Relaxed structures from a DFT study of interstitial H near the interface of SiO2 on the polar faces of Al0.25Ga0.75N

They can include metastable forms and reference structures, such as a clean host or a free molecule. Learned potentials proposed many of the starting structures, and made any amorphous part.

A periodic cell (Al20Ga59H7N75O73Si33, net moment 1 μB), relaxed in r2SCAN:
267
Lattice="11.4786 0 0 -0.4415 11.4701 0 0.8757 -0.6175 24.9292" pbc="T T T"
N 2.259 8.829 0.38
N 8.492 7.16 0.47
N 4.62 11.044 0.518
N 5.439 7.911 0.613
N 9.401 4.147 0.677
N 6.24 4.892 0.732
N 3.286 5.725 0.71
N 0.15 6.439 0.691
N 1.844 0.399 0.808
N 7.228 1.927 0.807
N 1.029 3.386 0.839
N 10.747 9.554 0.834
N 7.806 10.298 0.794
N 10.366 1.12 0.91
N 4.132 2.731 0.884
Ga 4.072 9.248 1.082
Ga 6.828 0.093 1.216
Ga 3.716 0.879 1.151
Ga 8.028 5.398 1.247
Ga 10.284 7.704 1.224
Ga 11.15 4.692 1.333
Ga 1.907 7.028 1.256
Ga 7.215 8.505 1.279
Al 1.043 10.058 1.265
Al 0.586 1.646 1.444
Ga 9.011 2.384 1.398
Ga 2.779 3.978 1.419
Al 5.017 6.175 1.357
Al 9.482 10.845 1.433
Ga 5.905 3.167 1.482
N 3.687 0.899 3.135
N 4.074 9.137 3.05
N 6.818 0.107 3.17
N 8.032 5.449 3.238
N 1.959 7.008 3.249
N 10.268 7.721 3.207
N 7.149 8.488 3.237
N 1.103 9.984 3.185
N 0.624 1.637 3.311
N 8.97 2.402 3.344
N 11.167 4.686 3.28
N 5.007 6.214 3.265
N 9.438 10.79 3.306
N 5.908 3.199 3.396
N 2.807 3.996 3.352
Ga 4.554 10.99 3.507
Al 5.408 7.996 3.839
Ga 1.971 0.331 3.853
Ga 10.323 1.12 3.925
Ga 7.2 1.854 3.95
Ga 4.12 2.636 3.919
Ga 1.03 3.43 3.939
Ga 9.388 4.207 3.919
Al 6.316 4.972 3.912
Al 3.26 5.748 3.897
Ga 0.157 6.479 3.87
Ga 8.506 7.228 3.886
Al 2.391 8.761 3.855
Ga 10.782 9.502 3.858
Ga 7.637 10.285 3.897
H 4.594 10.972 5.283
N 1.958 0.348 5.814
N 6.326 4.97 5.814
N 3.235 5.76 5.806
N 0.186 6.455 5.848
N 8.518 7.257 5.846
N 5.402 8.044 5.774
N 2.426 8.746 5.804
N 10.786 9.518 5.81
N 10.321 1.114 5.863
N 7.192 1.829 5.901
N 4.115 2.642 5.873
N 0.998 3.445 5.875
N 9.443 4.219 5.87
N 7.614 10.326 5.873
Al 1.928 6.987 6.417
Ga 9.438 10.781 6.448
N 4.607 11.024 6.351
Ga 0.618 1.623 6.471
Ga 8.985 2.404 6.456
Ga 5.898 3.181 6.492
Ga 2.786 3.964 6.453
Al 11.187 4.7 6.452
Ga 8.081 5.469 6.516
Ga 5.015 6.248 6.501
Ga 10.305 7.748 6.46
Ga 7.17 8.519 6.5
Ga 1.073 10.037 6.456
Al 6.831 0.113 6.604
Ga 3.659 0.891 6.577
Al 4.132 9.206 6.56
N 11.193 4.67 8.339
N 1.933 6.965 8.322
N 0.654 1.577 8.42
N 8.986 2.392 8.38
N 2.82 3.925 8.395
N 10.285 7.775 8.411
N 1.081 10.099 8.431
N 9.45 10.768 8.392
N 6.812 0.123 8.48
N 3.658 0.915 8.517
N 5.872 3.225 8.454
N 8.043 5.447 8.473
N 5.07 6.244 8.506
N 7.137 8.486 8.475
N 4.175 9.195 8.458
Ga 0.127 6.465 8.946
Ga 10.314 1.106 8.985
Al 4.122 2.696 8.984
Ga 1.04 3.392 9.041
Ga 9.428 4.171 9.024
Ga 3.278 5.693 9.04
Ga 2.37 8.75 8.963
Ga 7.687 10.273 9.05
Ga 4.573 11.044 9.043
Al 1.951 0.373 9.087
Ga 7.228 1.931 9.072
Al 6.329 4.951 9.142
Ga 8.523 7.244 9.111
Ga 10.791 9.541 9.083
Al 5.437 7.994 9.196
N 4.097 2.746 10.817
N 10.308 1.122 10.893
N 9.444 4.105 10.937
N 0.161 6.488 10.871
N 2.358 8.681 10.896
N 1.993 0.39 11.03
N 7.268 1.928 11.016
N 1.002 3.31 10.989
N 3.211 5.725 11.032
N 7.712 10.285 10.962
N 4.543 11.027 11.041
N 6.328 4.936 11.107
N 8.547 7.245 11.057
N 10.839 9.582 11.088
Al 1.878 6.948 11.225
N 5.359 8.075 11.182
Ga 6.805 0.116 11.545
Ga 3.812 1.006 11.52
Ga 11.207 4.674 11.525
Al 0.557 1.545 11.582
Al 9.034 2.375 11.582
Ga 5.832 3.092 11.615
Ga 1.185 10.054 11.612
Ga 9.45 10.835 11.562
Ga 2.751 3.899 11.678
Ga 8.174 5.409 11.67
Ga 10.342 7.742 11.749
Ga 7.235 8.535 11.723
Al 3.954 9.339 11.676
Ga 4.985 6.211 11.818
O 5.085 1.97 13.052
O 2.688 9.773 13.125
O 11.723 0.956 13.2
H 2.777 3.8 13.198
O 6.959 -0.07 13.316
O 9.325 2.136 13.273
O 11.406 5.138 13.267
H 10.556 7.855 13.263
O 8.711 5.253 13.385
O 7.545 8.907 13.492
O 4.997 6.006 13.643
O 9.103 11.037 13.767
Si 10.308 1.083 13.985
Si 7.518 10.406 14.067
Si 10.101 5.237 14.195
O 3.293 7.697 14.595
Si 5.219 2.271 14.658
Si 3.025 9.281 14.686
O 6.402 3.408 14.774
O 4.419 10.037 14.922
Si 4.148 6.357 14.968
O 3.747 2.726 15.151
O 10.17 4.004 15.234
O 10.114 6.553 15.178
O 2.999 5.241 15.269
O 10.639 1.46 15.52
O 5.62 1.018 15.585
O 6.939 10.48 15.589
O 1.167 3.238 15.698
Si 2.701 3.75 15.834
O 1.906 9.54 15.821
O 7.767 5.591 15.892
Si 5.389 10.917 15.871
Si 11.08 2.957 16.028
Si 7.136 4.076 16.068
O 5.052 6.601 16.334
Si 8.962 6.669 16.289
O 8.648 8.266 16.523
O 10.933 9.655 16.636
O 8.145 3.01 16.75
O 5.931 4.281 17.139
Si 0.978 9.388 17.158
Si 9.489 9.393 17.349
O 2.996 3.768 17.402
O 4.89 10.565 17.359
O 10.634 3.071 17.594
O 8.638 10.75 17.634
Si 5.596 5.778 17.66
O 9.478 6.176 17.746
O 1.079 7.924 17.895
Si 9.077 2.97 18.089
O 1.447 10.53 18.231
O 6.927 6.291 18.486
Si 3.147 4.61 18.75
O 4.395 5.647 18.724
O 9.899 8.908 18.846
Si 5.387 -0.46 18.912
O 8.895 1.59 18.889
Si 8.434 5.785 18.925
Si 8.492 0.037 18.966
O 1.837 5.535 18.961
O 4.505 0.891 19.125
O 8.579 4.171 19.075
O 6.917 -0.073 19.166
Si 1.386 7.059 19.26
Si 1.697 -0.364 19.749
O 3.418 3.442 19.821
O 4.471 9.716 19.787
O 2.102 1.191 19.935
O 2.601 7.821 20.002
Si 3.588 1.857 20.074
O 11.58 6.868 20.247
Si 9.975 9.835 20.185
O 11.205 10.873 20.178
O 8.905 6.507 20.287
O 8.673 10.772 20.273
Si 3.277 9.109 20.706
O 2.173 10.289 20.798
Si 10.203 7.115 21.047
O 10.08 8.709 21.319
O 4.314 1.88 21.513
O 5.79 -0.265 22.038
O 3.634 8.655 22.232
O 10.131 6.432 22.548
Si 5.25 1.141 22.577
O 6.171 8.598 23.07
O 1.517 7.297 23.187
O 6.458 1.916 23.336
O 5.332 4.136 23.25
O 11.489 4.244 23.274
O 2.747 4.7 23.334
O 7.42 6.216 23.337
O 1.538 0.891 23.441
O 10.182 1.897 23.374
O 8.787 4.09 23.369
O 4.702 6.576 23.489
O 8.747 8.296 23.528
Si 2.646 8.377 23.509
Ga 6.029 10.331 23.452
O 7.771 10.871 23.545
O 1.944 9.857 23.604
O 10.354 10.337 23.565
O 4.131 0.605 23.719
Ga 7.023 3.708 23.711
Ga 1.177 5.562 23.663
Si 8.972 6.71 23.652
Si 10.211 3.442 23.79
Si 4.199 5.063 23.837
Si 6.174 7.202 23.768
Ga 11.28 0.581 23.857
Si 2.683 -0.071 23.979
Si 8.892 9.824 23.955
H 8.082 1.328 24.71
H 1.933 2.763 24.742
H 11.565 9.033 24.742
H 5.112 2.226 24.806

A periodic cell (Al20Ga59H7N75O73Si33, net moment 1 μB), relaxed in r2SCAN:
267
Lattice="11.4786 0 0 -0.4415 11.4701 0 0.8757 -0.6175 24.9292" pbc="T T T"
N 2.31 8.816 0.424
N 8.512 7.15 0.474
N 4.644 11.035 0.569
N 9.421 4.136 0.671
N 6.257 4.867 0.733
N 3.308 5.695 0.709
N 0.174 6.427 0.692
N 5.446 7.899 0.658
N 7.246 1.894 0.835
N 1.048 3.377 0.837
N 10.78 9.544 0.831
N 7.821 10.293 0.816
N 1.902 0.398 0.859
N 10.392 1.112 0.914
N 4.145 2.67 0.951
Ga 8.046 5.382 1.243
Ga 10.309 7.695 1.222
Ga 4.112 9.259 1.174
Ga 6.835 0.067 1.291
Ga 3.767 0.82 1.311
Ga 11.169 4.682 1.33
Ga 1.933 7.011 1.254
Ga 7.239 8.49 1.288
Al 1.075 10.049 1.274
Al 0.611 1.64 1.447
Ga 9.032 2.373 1.391
Ga 2.798 3.954 1.421
Al 5.036 6.146 1.36
Al 9.512 10.833 1.423
Ga 5.924 3.144 1.489
N 6.84 0.072 3.234
N 8.046 5.43 3.233
N 1.984 7 3.243
N 10.292 7.712 3.202
N 7.181 8.463 3.24
N 4.128 9.167 3.162
N 1.129 9.978 3.194
N 3.766 0.814 3.305
N 0.644 1.639 3.311
N 8.989 2.392 3.335
N 11.18 4.681 3.276
N 5.022 6.183 3.26
N 9.482 10.78 3.294
N 5.918 3.177 3.404
N 2.816 3.982 3.353
Al 5.451 7.945 3.847
Ga 4.654 10.946 3.798
Ga 1.967 0.324 3.884
Ga 10.339 1.112 3.918
Ga 7.223 1.848 3.945
Ga 1.039 3.429 3.944
Ga 9.403 4.195 3.916
Al 6.332 4.945 3.915
Al 3.273 5.737 3.896
Ga 0.177 6.472 3.865
Ga 8.535 7.202 3.882
Al 2.408 8.749 3.86
Ga 10.813 9.49 3.858
Ga 7.702 10.252 3.895
Ga 4.129 2.637 3.952
N 4.959 10.661 5.69
N 1.839 0.382 5.826
N 6.342 4.925 5.813
N 3.231 5.792 5.801
N 0.195 6.453 5.843
N 8.551 7.221 5.838
N 5.469 7.914 5.763
N 2.435 8.752 5.794
N 10.825 9.501 5.809
N 10.285 1.116 5.854
N 7.178 1.807 5.886
N 4.07 2.758 5.889
N 0.978 3.462 5.879
N 9.442 4.205 5.866
N 7.732 10.262 5.856
H 4.675 -0.109 6.051
Al 1.927 7.005 6.413
Al 4.203 9.122 6.431
Ga 9.493 10.766 6.449
Al 6.894 0.031 6.461
Ga 0.543 1.659 6.483
Ga 8.959 2.399 6.45
Ga 5.884 3.155 6.497
Ga 2.743 4.035 6.468
Al 11.172 4.71 6.453
Ga 8.084 5.45 6.512
Ga 5.03 6.186 6.503
Ga 10.319 7.743 6.454
Ga 7.206 8.479 6.478
Ga 1.091 10.051 6.462
Ga 3.474 1.068 6.604
N 11.173 4.683 8.341
N 1.926 6.984 8.318
N 4.181 9.238 8.344
N 6.756 0.106 8.354
N 0.622 1.6 8.429
N 8.959 2.392 8.374
N 2.791 3.953 8.407
N 10.278 7.782 8.405
N 1.069 10.116 8.431
N 9.444 10.776 8.39
N 3.609 0.958 8.548
N 5.851 3.231 8.455
N 8.031 5.448 8.469
N 5.059 6.246 8.505
N 7.137 8.481 8.451
Ga 0.118 6.477 8.944
Ga 2.381 8.779 8.918
Ga 10.287 1.114 8.988
Ga 7.192 1.91 9.024
Al 4.1 2.734 8.997
Ga 9.409 4.171 9.024
Ga 3.266 5.714 9.047
Ga 7.659 10.279 8.998
Ga 4.538 11.07 8.989
Al 1.908 0.388 9.099
Ga 1.018 3.41 9.054
Al 6.32 4.955 9.144
Ga 8.518 7.244 9.101
Al 5.427 8.015 9.147
Ga 10.78 9.544 9.082
N 4.077 2.773 10.828
N 10.289 1.132 10.893
N 9.427 4.111 10.937
N 0.15 6.503 10.869
N 2.357 8.705 10.854
N 7.687 10.3 10.916
N 1.963 0.401 11.037
N 7.244 1.921 10.976
N 0.986 3.325 10.999
N 3.196 5.745 11.036
N 8.535 7.253 11.043
N 4.519 11.04 10.993
N 6.316 4.944 11.107
N 5.341 8.093 11.142
N 10.822 9.589 11.085
Al 1.868 6.975 11.202
Ga 6.78 0.119 11.517
Ga 3.786 1.018 11.482
Ga 11.19 4.689 11.527
Ga 9.425 10.841 11.544
Al 0.533 1.562 11.588
Al 9.005 2.378 11.568
Ga 5.822 3.096 11.61
Ga 1.172 10.059 11.597
Ga 2.732 3.922 11.691
Ga 8.16 5.421 11.669
Ga 10.324 7.751 11.747
Ga 7.217 8.548 11.684
Al 3.942 9.354 11.652
Ga 4.973 6.229 11.808
O 5.093 1.983 13.048
O 2.679 9.754 13.112
O 11.693 0.988 13.205
H 2.76 3.825 13.21
O 6.924 -0.088 13.286
O 9.276 2.142 13.264
O 11.397 5.158 13.265
H 10.533 7.863 13.261
O 8.703 5.277 13.383
O 7.538 8.909 13.454
O 4.986 6.042 13.635
O 9.077 11.047 13.741
Si 10.272 1.099 13.976
Si 7.498 10.404 14.039
Si 10.093 5.252 14.195
O 3.276 7.705 14.627
Si 5.219 2.28 14.654
Si 3.011 9.289 14.686
O 6.393 3.427 14.775
O 4.398 10.059 14.913
Si 4.142 6.365 14.971
O 3.742 2.721 15.152
O 10.163 4.011 15.223
O 10.109 6.563 15.184
O 3.002 5.236 15.265
O 10.604 1.47 15.513
O 5.632 1.028 15.578
O 6.928 10.475 15.563
O 1.159 3.235 15.689
Si 2.695 3.747 15.83
O 1.893 9.562 15.821
O 7.762 5.598 15.897
Si 5.385 10.924 15.86
Si 11.069 2.962 16.019
Si 7.131 4.084 16.071
O 5.05 6.599 16.336
Si 8.956 6.677 16.294
O 8.642 8.274 16.525
O 10.927 9.667 16.646
O 8.142 3.017 16.746
O 5.929 4.282 17.147
Si 0.973 9.4 17.165
O 2.982 3.769 17.4
Si 9.48 9.402 17.353
O 4.899 10.566 17.35
O 10.629 3.079 17.587
O 8.619 10.754 17.633
Si 5.59 5.778 17.666
O 9.472 6.186 17.751
O 1.079 7.935 17.899
Si 9.073 2.976 18.085
O 1.443 10.536 18.245
O 6.919 6.294 18.492
O 4.386 5.644 18.725
Si 3.135 4.608 18.75
O 9.89 8.918 18.85
Si 5.381 -0.453 18.903
O 8.892 1.596 18.885
Si 8.428 5.79 18.928
Si 8.481 0.046 18.967
O 1.828 5.538 18.962
O 4.49 0.894 19.102
O 8.575 4.176 19.073
O 6.907 -0.059 19.171
Si 1.386 7.065 19.262
Si 1.696 -0.37 19.77
O 3.405 3.439 19.822
O 4.46 9.729 19.785
O 2.111 1.181 19.971
O 2.61 7.815 20.003
Si 3.596 1.856 20.076
Si 9.966 9.844 20.191
O 11.2 10.876 20.191
O 8.902 6.509 20.29
O 11.579 6.886 20.252
O 8.666 10.784 20.274
Si 3.28 9.104 20.712
O 2.16 10.267 20.817
Si 10.198 7.123 21.05
O 10.063 8.716 21.324
O 4.366 1.881 21.493
O 5.809 -0.277 22.065
O 3.659 8.647 22.231
O 10.131 6.438 22.55
Si 5.275 1.14 22.58
O 6.171 8.608 23.132
O 5.361 4.143 23.232
O 1.563 7.299 23.222
O 11.502 4.255 23.268
O 2.768 4.687 23.328
O 6.48 1.909 23.353
O 10.221 1.893 23.366
O 8.803 4.082 23.367
O 7.423 6.222 23.369
O 1.575 0.867 23.489
O 4.706 6.576 23.515
O 8.754 8.298 23.548
Si 2.708 8.366 23.536
Ga 6.039 10.345 23.501
O 10.367 10.328 23.588
O 7.786 10.875 23.555
O 4.158 0.634 23.723
Ga 7.04 3.692 23.715
Ga 1.205 5.557 23.665
Si 8.979 6.712 23.661
O 2.019 9.851 23.661
Si 10.231 3.438 23.782
Si 4.221 5.049 23.835
Si 6.176 7.205 23.811
Ga 11.307 0.571 23.863
Si 2.743 -0.069 24.026
Si 8.899 9.826 23.975
H 8.085 1.27 24.738
H 1.952 2.751 24.74
H 11.605 9.017 24.739
H 5.104 2.09 24.866

A periodic cell (Al20Ga59H7N75O73Si33, charge +1), relaxed in r2SCAN:
267
Lattice="11.4786 0 0 -0.4415 11.4701 0 0.8757 -0.6175 24.9292" pbc="T T T"
N 2.288 8.834 0.437
N 8.487 7.17 0.486
N 4.618 11.059 0.579
N 9.398 4.153 0.684
N 6.236 4.894 0.744
N 3.287 5.718 0.72
N 0.151 6.443 0.7
N 5.417 7.927 0.677
N 1.028 3.392 0.843
N 10.747 9.558 0.842
N 7.784 10.317 0.839
N 1.865 0.412 0.855
N 10.368 1.129 0.923
N 7.223 1.907 0.858
N 4.129 2.709 0.938
Ga 3.728 0.861 1.243
Ga 8.026 5.404 1.247
Ga 10.284 7.707 1.225
Ga 4.082 9.288 1.179
Ga 6.799 0.085 1.312
Ga 11.148 4.698 1.331
Ga 1.91 7.029 1.257
Ga 7.215 8.509 1.296
Al 1.044 10.062 1.266
Al 0.585 1.656 1.446
Ga 9.012 2.39 1.398
Ga 2.777 3.979 1.417
Al 5.014 6.171 1.368
Al 9.483 10.852 1.428
Ga 5.909 3.172 1.49
N 8.034 5.453 3.243
N 10.271 7.723 3.211
N 4.097 9.226 3.204
N 1.098 9.984 3.193
N 6.771 0.095 3.284
N 3.701 0.88 3.251
N 0.622 1.646 3.316
N 8.973 2.406 3.348
N 11.17 4.69 3.282
N 5.004 6.221 3.275
N 1.969 7.014 3.253
N 7.154 8.489 3.258
N 9.443 10.797 3.307
N 5.911 3.209 3.408
N 2.805 4.001 3.357
Ga 4.538 11.046 3.749
Ga 1.937 0.327 3.851
Ga 10.322 1.127 3.924
Ga 4.122 2.668 3.92
Ga 1.028 3.438 3.94
Ga 9.392 4.214 3.919
Al 6.322 4.981 3.914
Al 3.259 5.752 3.901
Ga 0.159 6.482 3.868
Ga 8.513 7.226 3.891
Al 5.42 7.984 3.854
Al 2.373 8.758 3.872
Ga 10.779 9.499 3.857
Ga 7.666 10.278 3.899
Ga 7.211 1.879 3.958
H 5.451 10.281 5.493
N 1.962 0.324 5.809
N 6.333 4.981 5.815
N 3.239 5.756 5.809
N 0.185 6.45 5.847
N 8.526 7.255 5.85
N 5.411 8.036 5.783
N 2.39 8.728 5.81
N 10.78 9.514 5.81
N 4.703 10.909 5.841
N 10.33 1.111 5.863
N 7.212 1.866 5.903
N 4.138 2.645 5.87
N 1.005 3.44 5.876
N 9.452 4.224 5.87
N 7.616 10.324 5.878
Al 1.918 6.969 6.425
Ga 3.635 0.918 6.501
Ga 0.619 1.624 6.476
Ga 9.01 2.418 6.462
Ga 5.917 3.205 6.497
Ga 2.784 3.968 6.458
Al 11.192 4.699 6.456
Ga 8.09 5.47 6.522
Ga 5.018 6.239 6.51
Ga 10.309 7.743 6.467
Ga 7.187 8.503 6.516
Al 4.084 9.164 6.512
Ga 1.052 10.021 6.469
Ga 9.447 10.779 6.454
Al 6.868 0.165 6.56
N 11.199 4.667 8.34
N 1.938 6.959 8.323
N 6.779 0.119 8.416
N 3.699 0.875 8.416
N 0.671 1.571 8.416
N 8.994 2.386 8.38
N 5.881 3.231 8.446
N 2.827 3.914 8.39
N 10.29 7.774 8.415
N 4.176 9.225 8.393
N 1.079 10.093 8.43
N 9.451 10.767 8.389
N 8.047 5.447 8.474
N 5.069 6.248 8.503
N 7.14 8.485 8.475
Ga 10.325 1.101 8.988
Al 4.137 2.682 8.955
Ga 1.044 3.39 9.046
Ga 9.433 4.17 9.029
Ga 3.28 5.685 9.046
Ga 0.13 6.463 8.957
Ga 2.372 8.747 8.957
Ga 7.683 10.277 9.032
Al 1.97 0.362 9.07
Ga 7.23 1.929 9.058
Al 6.333 4.956 9.146
Ga 8.529 7.241 9.119
Ga 10.788 9.538 9.099
Ga 4.579 11.035 9.054
Al 5.434 8.002 9.177
N 4.101 2.722 10.782
N 10.316 1.118 10.887
N 9.446 4.103 10.936
N 0.165 6.488 10.878
N 2.369 8.679 10.884
N 7.712 10.29 10.941
N 2.016 0.392 11.009
N 7.269 1.921 10.998
N 1.005 3.306 10.987
N 3.212 5.718 11.027
N 4.546 11.024 11.027
N 6.327 4.932 11.102
N 8.549 7.245 11.057
N 10.845 9.583 11.094
Al 1.883 6.946 11.233
N 5.354 8.079 11.159
Ga 6.812 0.113 11.54
Ga 11.21 4.67 11.534
Ga 3.827 1.008 11.555
Al 0.566 1.536 11.575
Al 9.04 2.371 11.575
Ga 5.83 3.086 11.597
Ga 1.195 10.058 11.618
Ga 9.451 10.834 11.576
Ga 2.76 3.887 11.663
Ga 8.174 5.407 11.673
Ga 7.232 8.538 11.708
Al 3.955 9.337 11.679
Ga 4.985 6.211 11.815
Ga 10.344 7.741 11.761
O 5.059 1.955 13.034
O 2.67 9.785 13.116
O 11.728 0.928 13.185
H 2.814 3.769 13.179
O 6.956 -0.065 13.308
O 9.334 2.125 13.261
O 11.408 5.138 13.27
H 10.553 7.856 13.274
O 8.712 5.248 13.38
O 7.532 8.909 13.474
O 4.995 6.014 13.633
O 9.098 11.028 13.745
Si 10.315 1.071 13.977
Si 7.508 10.404 14.062
Si 10.1 5.231 14.199
O 3.27 7.694 14.555
Si 5.201 2.265 14.651
Si 3.008 9.278 14.682
O 6.387 3.399 14.751
O 4.411 10.024 14.903
Si 4.132 6.36 14.955
O 3.731 2.723 15.142
O 10.159 3.988 15.222
O 2.988 5.236 15.242
O 10.11 6.546 15.178
O 10.642 1.447 15.509
O 5.601 1.007 15.566
O 6.924 10.475 15.58
O 1.155 3.235 15.687
Si 2.687 3.752 15.827
O 1.905 9.532 15.831
O 7.755 5.592 15.875
Si 5.372 10.907 15.864
Si 11.071 2.949 16.024
Si 7.118 4.079 16.048
O 5.026 6.612 16.322
Si 8.951 6.667 16.284
O 8.646 8.267 16.512
O 10.933 9.652 16.644
O 8.124 3.014 16.735
O 5.904 4.289 17.107
Si 0.976 9.384 17.172
Si 9.483 9.39 17.348
O 4.864 10.559 17.348
O 2.976 3.782 17.394
O 10.614 3.063 17.584
Si 5.576 5.782 17.646
O 8.63 10.747 17.624
O 9.461 6.176 17.742
O 1.076 7.923 17.911
Si 9.054 2.97 18.076
O 1.444 10.525 18.247
O 6.909 6.289 18.471
Si 3.131 4.612 18.75
O 4.379 5.65 18.714
O 9.884 8.906 18.848
Si 5.369 -0.464 18.903
O 8.865 1.59 18.873
Si 8.415 5.783 18.918
Si 8.475 0.035 18.953
O 1.822 5.533 18.983
O 4.493 0.89 19.122
O 8.557 4.169 19.064
O 6.901 -0.089 19.151
Si 1.374 7.058 19.278
Si 1.687 -0.37 19.766
O 3.408 3.438 19.813
O 4.449 9.721 19.79
O 2.097 1.183 19.958
O 2.59 7.814 20.029
Si 3.583 1.856 20.076
Si 9.955 9.838 20.185
O 11.193 10.867 20.189
O 8.886 6.5 20.284
O 11.564 6.881 20.266
O 8.658 10.782 20.266
Si 3.265 9.109 20.717
O 2.152 10.28 20.824
Si 10.175 7.122 21.047
O 10.038 8.715 21.326
O 4.32 1.889 21.513
O 5.792 -0.254 22.066
O 3.643 8.667 22.245
Si 5.245 1.155 22.587
O 10.102 6.449 22.558
O 6.151 8.629 23.147
O 5.341 4.17 23.238
O 1.544 7.308 23.233
O 11.481 4.262 23.283
O 2.746 4.696 23.346
O 6.442 1.928 23.373
O 10.183 1.906 23.387
O 8.779 4.104 23.383
O 7.396 6.241 23.39
O 1.546 0.883 23.484
O 4.679 6.601 23.531
Si 2.686 8.377 23.537
Ga 6.022 10.367 23.495
O 8.206 -0.568 23.575
O 8.729 8.318 23.57
O 10.343 10.34 23.616
O 4.136 0.628 23.74
Ga 7.018 3.714 23.714
Ga 1.181 5.569 23.666
Si 8.955 6.73 23.668
O 1.981 9.855 23.671
Si 10.206 3.453 23.792
Si 4.198 5.07 23.842
Si 6.15 7.227 23.823
Ga 11.279 0.587 23.863
Si 2.706 -0.062 24.017
Si 8.87 9.846 23.991
H 1.933 2.767 24.747
H 11.567 9.033 24.749
H 8.065 1.271 24.761
H 5.108 2.156 24.854
